Relaxed structures: P4mm BaTiO3(100) on Fd-3m ZnGa2O4(100)

2 cells of BaTiO3(100) on 1 of ZnGa2O4(100), with [011] along [011]; the film is strained by +4.7% and +3.0% in the plane and −2.2% along its normal. The learned potential PET-MAD placed the film on the substrate, for up to three pairs of terminations. DFT then relaxed up to 6 Å on each side of the interface, with the rest of the substrate held and the rest of the film rigid, and the same atoms of each slab alone.

The interface (10 Ba, 18 Ga, 66 O, 10 Ti and 9 Zn atoms), relaxed in r2SCAN+rVV10:
113
Lattice="5.8848 0 0 0 5.8848 0 0 0 51.84" pbc="T T F"
O 1.332 3.342 6.744
O 4.409 5.254 7.132
Ga 5.814 4.226 7.216
Zn 2.412 2.984 8.211
Ga 4.343 5.882 8.933
O 5.83 1.241 9.061
O 2.846 1.336 9.15
O 0.041 4.487 9.148
O 2.821 4.586 9.287
Ga 1.335 0.024 9.377
Zn 5.871 2.815 10.214
O 4.246 0.009 11.093
Ga 2.969 1.47 11.245
Ga 2.954 4.426 11.246
O 1.597 0.03 11.256
O 1.618 2.926 11.33
O 4.271 2.94 11.329
Zn 5.804 0 12.29
O 2.942 1.605 13.225
O 2.942 4.279 13.225
Ga 1.471 2.942 13.32
Ga 4.414 2.942 13.32
O 0 1.605 13.415
O 0 4.279 13.415
Zn 2.942 0 14.36
O 1.337 2.942 15.305
O 4.548 2.942 15.305
Ga 0 1.471 15.4
Ga 0 4.414 15.4
O 1.337 0 15.495
O 4.548 0 15.495
Zn 2.942 2.942 16.44
O 0 1.337 17.386
O 0 4.548 17.386
Ga 1.471 0 17.481
Ga 4.414 0 17.481
O 2.942 1.337 17.576
O 2.942 4.548 17.576
Zn 0 2.942 18.521
O 1.605 0 19.466
O 4.279 0 19.466
Ga 2.942 1.471 19.561
Ga 2.942 4.414 19.561
O 1.605 2.942 19.656
O 4.279 2.942 19.656
Zn 5.883 5.817 20.593
O 2.948 1.611 21.558
O 5.882 1.6 21.63
Ga 1.464 2.958 21.631
Ga 4.422 2.966 21.627
O 2.943 4.278 21.556
O 0.006 4.253 21.772
Zn 2.989 5.868 22.717
Ga 5.86 1.335 23.512
O 1.295 2.841 23.598
O 4.566 2.861 23.657
O 4.628 5.843 23.745
O 1.358 0.029 23.884
Ga 5.843 4.369 23.905
Zn 2.919 2.456 24.549
O 0.4 4.373 25.73
O 2.876 1.187 25.871
Ga 1.604 5.767 25.893
O 4.689 2.704 27.676
Ti 0.338 3.908 27.741
O 1.693 5.556 27.703
Ti 3.52 1.24 27.756
O 1.631 2.74 27.797
O 4.631 5.775 27.762
Ba 0.415 1.121 29.606
O 3.175 1.258 29.634
O 0.192 4.154 29.628
Ba 3.278 4.183 29.563
Ti 3.455 1.232 31.581
O 4.643 2.623 31.581
O 1.691 2.75 31.575
Ti 0.491 4.129 31.581
O 1.679 5.532 31.562
O 4.623 5.711 31.573
Ba 0.387 1.219 33.507
O 3.153 1.208 33.507
O 0.21 4.15 33.507
Ba 3.329 4.162 33.507
Ti 3.441 1.218 35.451
O 4.617 2.612 35.451
O 1.687 2.759 35.451
Ti 0.499 4.161 35.451
O 1.675 5.554 35.451
O 4.63 5.702 35.451
Ba 0.387 1.219 37.394
O 3.153 1.208 37.394
O 0.21 4.15 37.394
Ba 3.329 4.162 37.394
Ti 3.441 1.218 39.338
O 4.617 2.612 39.338
O 1.687 2.759 39.339
Ti 0.499 4.161 39.338
O 1.675 5.554 39.338
O 4.63 5.702 39.339
Ba 0.394 1.218 41.255
O 3.145 1.21 41.265
O 0.203 4.153 41.265
Ba 3.337 4.161 41.255
O 4.659 2.617 43.239
O 1.718 2.752 43.238
O 1.716 5.56 43.239
O 4.661 5.695 43.238
Ti 3.422 1.217 43.255
Ti 0.479 4.159 43.255
Ba 0.427 1.225 45.026
Ba 3.369 4.168 45.026
O 3.129 1.208 45.104
O 0.186 4.151 45.104

The strained slab of P4mm BaTiO3(100) alone (10 Ba, 30 O and 10 Ti atoms), relaxed in r2SCAN+rVV10:
50
Lattice="5.8848 0 0 0 5.8848 0 0 0 30.72" pbc="T T F"
O 1.424 5.442 6.644
O 4.367 5.877 6.644
O 1.66 2.667 6.665
O 4.603 2.766 6.665
Ti 3.374 1.432 6.782
Ti 0.431 4.001 6.782
Ba 0.323 1.139 8.505
Ba 3.265 4.295 8.505
O 3.114 1.33 8.623
O 0.172 4.104 8.623
O 1.63 5.562 10.538
O 4.574 5.758 10.537
Ti 3.414 1.29 10.578
O 4.608 2.663 10.584
O 1.667 2.772 10.583
Ti 0.471 4.145 10.578
O 3.122 1.24 12.496
Ba 0.356 1.252 12.496
O 0.179 4.183 12.496
Ba 3.299 4.194 12.496
Ti 3.41 1.251 14.44
O 4.586 2.645 14.44
O 1.656 2.792 14.441
Ti 0.468 4.194 14.44
O 1.644 5.587 14.44
O 4.599 5.734 14.441
O 3.122 1.24 16.384
Ba 0.356 1.252 16.383
O 0.179 4.183 16.384
Ba 3.299 4.194 16.383
Ti 3.41 1.251 18.327
O 4.586 2.645 18.327
O 1.656 2.792 18.328
Ti 0.468 4.194 18.327
O 1.644 5.587 18.327
O 4.599 5.734 18.328
Ba 0.363 1.251 20.245
Ba 3.306 4.194 20.245
O 3.115 1.243 20.254
O 0.172 4.186 20.254
Ti 3.391 1.249 22.244
O 4.628 2.65 22.228
O 1.687 2.785 22.227
Ti 0.448 4.192 22.244
O 1.685 5.592 22.228
O 4.63 5.728 22.227
Ba 0.396 1.258 24.015
Ba 3.339 4.2 24.015
O 3.098 1.241 24.093
O 0.155 4.184 24.093

The interface (10 Ba, 18 Ga, 66 O, 10 Ti and 9 Zn atoms), relaxed in r2SCAN+rVV10:
113
Lattice="5.8848 0 0 0 5.8848 0 0 0 51.2" pbc="T T F"
O 1.43 2.676 6.505
O 4.224 3.878 6.524
Ga 5.842 3.439 6.867
Zn 2.922 2.997 7.56
O 0.058 4.543 8.614
O 5.827 1.24 8.662
O 2.95 1.308 8.786
Ga 4.431 5.833 8.811
Ga 1.42 0.058 8.865
O 2.896 4.616 8.868
Zn 0.006 2.873 9.791
O 1.605 0.027 10.798
Ga 2.963 1.48 10.823
Ga 2.927 4.418 10.841
O 4.273 5.873 10.77
O 1.61 2.937 10.92
O 4.279 2.945 10.917
Zn 5.872 0.001 11.906
O 2.942 1.605 12.818
O 2.942 4.279 12.818
Ga 1.471 2.942 12.913
Ga 4.414 2.942 12.913
O 0 1.605 13.008
O 0 4.279 13.008
Zn 2.942 0 13.953
O 1.337 2.942 14.899
O 4.548 2.942 14.899
Ga 0 1.471 14.994
Ga 0 4.414 14.994
O 1.337 0 15.089
O 4.548 0 15.089
Zn 2.942 2.942 16.034
O 0 1.337 16.979
O 0 4.548 16.979
Ga 1.471 0 17.074
Ga 4.414 0 17.074
O 2.942 1.337 17.169
O 2.942 4.548 17.169
Zn 0 2.942 18.114
O 1.605 0 19.06
O 4.279 0 19.06
Ga 2.942 1.471 19.155
O 1.605 2.942 19.25
O 4.279 2.942 19.25
Ga 2.942 4.414 19.155
Zn 5.883 0.067 20.186
O 2.942 1.609 21.149
Ga 1.462 2.925 21.225
Ga 4.425 2.919 21.219
O 0 4.285 21.225
O 2.947 4.272 21.154
O 0.007 1.631 21.362
Zn 2.987 0.021 22.306
Ga 5.864 4.551 23.108
O 1.292 3.041 23.199
O 4.571 3.023 23.245
O 4.627 0.04 23.33
Ga 5.84 1.514 23.506
O 1.359 5.87 23.477
Zn 2.926 3.454 24.116
O 0.366 1.489 25.346
Ga 1.616 0.135 25.49
O 2.887 4.708 25.452
O 1.493 0.058 27.307
Ti 5.651 1.526 27.329
O 4.441 3.006 27.285
O 4.507 0.213 27.358
O 1.621 3.055 27.403
Ti 2.943 4.197 27.377
Ba 2.844 1.429 29.209
O 0.062 1.574 29.224
O 3.06 4.492 29.248
Ba 5.867 4.489 29.164
O 4.513 0.141 31.181
Ti 5.681 1.544 31.179
O 4.492 2.936 31.184
O 1.559 3.065 31.175
Ti 2.756 4.446 31.193
O 1.566 5.849 31.171
O 0.095 1.522 33.112
Ba 2.861 1.533 33.112
O 3.037 4.464 33.112
Ba 5.803 4.475 33.112
O 4.503 0.131 35.057
Ti 5.691 1.532 35.056
O 4.515 2.926 35.056
O 1.56 3.073 35.057
Ti 2.749 4.475 35.056
O 1.573 5.868 35.056
O 0.095 1.522 37
Ba 2.861 1.533 36.999
O 3.037 4.464 37
Ba 5.803 4.475 36.999
O 4.503 0.131 38.944
Ti 5.691 1.532 38.943
O 4.515 2.926 38.943
O 1.56 3.073 38.944
Ti 2.749 4.475 38.943
O 1.573 5.868 38.943
O 0.102 1.524 40.87
Ba 2.853 1.532 40.86
O 3.045 4.466 40.87
Ba 5.796 4.474 40.86
O 4.472 0.124 42.843
O 4.474 2.931 42.844
O 1.53 3.066 42.843
O 1.531 5.874 42.844
Ti 5.711 1.531 42.86
Ti 2.768 4.473 42.86
Ba 2.821 1.539 44.631
Ba 5.763 4.481 44.631
O 0.119 1.522 44.709
O 3.062 4.465 44.709

The interface (10 Ba, 18 Ga, 66 O, 10 Ti and 9 Zn atoms), relaxed in r2SCAN+rVV10:
113
Lattice="5.8848 0 0 0 5.8848 0 0 0 51.84" pbc="T T F"
O 1.43 2.676 6.771
O 4.224 3.878 6.79
Ga 5.842 3.439 7.134
Zn 2.922 2.997 7.827
O 5.827 1.24 8.929
O 0.058 4.543 8.88
Ga 1.42 0.058 9.131
O 2.95 1.308 9.053
O 2.896 4.616 9.135
Ga 4.431 5.833 9.077
Zn 0.006 2.873 10.057
O 4.273 5.873 11.036
O 1.605 0.027 11.065
Ga 2.963 1.48 11.089
Ga 2.927 4.418 11.108
O 1.61 2.937 11.187
O 4.279 2.945 11.184
Zn 5.872 0.001 12.172
O 2.942 1.605 13.084
O 2.942 4.279 13.084
Ga 1.471 2.942 13.179
Ga 4.414 2.942 13.179
O 0 1.605 13.274
O 0 4.279 13.274
Zn 2.942 0 14.22
O 1.337 2.942 15.165
O 4.548 2.942 15.165
Ga 0 1.471 15.26
Ga 0 4.414 15.26
O 1.337 0 15.355
O 4.548 0 15.355
Zn 2.942 2.942 16.3
O 0 1.337 17.246
O 0 4.548 17.246
Ga 1.471 0 17.34
Ga 4.414 0 17.34
O 2.942 1.337 17.436
O 2.942 4.548 17.436
Zn 0 2.942 18.381
O 1.605 0 19.326
O 4.279 0 19.326
Ga 2.942 1.471 19.421
Ga 2.942 4.414 19.421
O 1.605 2.942 19.516
O 4.279 2.942 19.516
Zn 0 0 20.423
O 2.941 1.594 21.43
O 2.942 4.291 21.43
O 0.024 1.612 21.522
Ga 1.493 2.942 21.503
Ga 4.409 2.942 21.479
O 0.024 4.272 21.523
Zn 2.954 0 22.678
Ga 5.856 1.428 23.445
O 4.602 2.942 23.448
Ga 5.856 4.456 23.446
O 1.262 2.942 23.508
O 4.65 0 23.597
O 1.277 5.884 23.852
Zn 3.01 2.941 24.629
O 2.997 1.477 25.755
O 3.001 4.405 25.754
Ga 2.017 5.882 25.754
O 1.207 5.88 27.393
Ba 4.505 5.881 27.642
Ba 1.58 2.939 27.672
O 4.822 2.937 27.795
O 3.107 1.498 29.478
Ti 4.364 2.938 29.513
O 3.107 4.377 29.478
O 0.223 1.372 29.647
O 0.222 4.504 29.646
Ti 1.415 5.88 29.64
Ba 1.513 2.939 31.527
O 4.604 2.935 31.538
O 1.705 5.878 31.514
Ba 4.441 5.882 31.515
O 0.214 1.393 33.461
O 3.144 1.54 33.462
Ti 4.332 2.942 33.461
O 3.156 4.335 33.461
O 0.201 4.482 33.462
Ti 1.39 5.884 33.461
Ba 4.444 0 35.404
Ba 1.502 2.942 35.404
O 4.621 2.931 35.404
O 1.678 5.873 35.404
O 0.214 1.393 37.348
O 3.144 1.54 37.349
Ti 4.332 2.942 37.348
O 3.156 4.335 37.348
O 0.201 4.482 37.349
Ti 1.39 5.884 37.348
Ba 4.444 0 39.291
Ba 1.502 2.942 39.291
O 4.621 2.931 39.292
O 1.678 5.873 39.292
O 0.207 1.387 41.225
O 3.149 1.545 41.226
Ti 4.325 2.937 41.209
O 3.15 4.329 41.225
O 0.207 4.487 41.226
Ti 1.382 5.879 41.209
O 4.625 2.937 43.163
O 1.682 5.88 43.163
Ba 1.516 2.938 43.276
Ba 4.459 5.88 43.276
Ti 4.351 2.939 45.003
Ti 1.409 5.881 45.003
O 0.275 1.378 45.113
O 3.218 1.558 45.111
O 3.217 4.32 45.113
O 0.276 4.5 45.111

The strained slab of P4mm BaTiO3(100) alone (10 Ba, 30 O and 10 Ti atoms), relaxed in r2SCAN+rVV10:
50
Lattice="5.8848 0 0 0 5.8848 0 0 0 30.72" pbc="T T F"
O 4.656 2.929 6.647
O 1.711 5.875 6.647
Ba 1.482 2.931 6.727
Ba 4.426 5.876 6.728
O 0.192 1.395 8.518
O 3.133 1.526 8.517
Ti 4.367 2.932 8.498
O 3.134 4.338 8.516
O 0.191 4.468 8.517
Ti 1.425 5.874 8.498
Ba 1.514 2.935 10.51
O 4.64 2.93 10.486
O 1.698 5.872 10.487
Ba 4.457 5.877 10.51
O 0.229 1.388 12.418
O 3.159 1.535 12.418
Ti 4.347 2.937 12.418
O 3.171 4.331 12.418
O 0.217 4.478 12.418
Ti 1.405 5.879 12.418
Ba 1.517 2.938 14.361
O 4.636 2.926 14.361
O 1.693 5.869 14.361
Ba 4.459 5.88 14.361
O 0.229 1.388 16.305
O 3.159 1.535 16.305
Ti 4.347 2.937 16.305
O 3.171 4.331 16.305
O 0.217 4.478 16.305
Ti 1.405 5.879 16.305
Ba 1.517 2.938 18.248
O 4.636 2.926 18.249
O 1.693 5.869 18.249
Ba 4.459 5.88 18.248
O 0.222 1.382 20.182
O 3.165 1.54 20.183
Ti 4.34 2.932 20.166
O 3.165 4.324 20.182
O 0.222 4.483 20.183
Ti 1.397 5.874 20.166
O 4.64 2.933 22.12
O 1.697 5.875 22.12
Ba 1.532 2.933 22.233
Ba 4.474 5.875 22.233
Ti 4.367 2.934 23.96
Ti 1.424 5.876 23.96
O 0.29 1.373 24.07
O 3.233 1.553 24.068
O 3.232 4.316 24.07
O 0.291 4.496 24.068
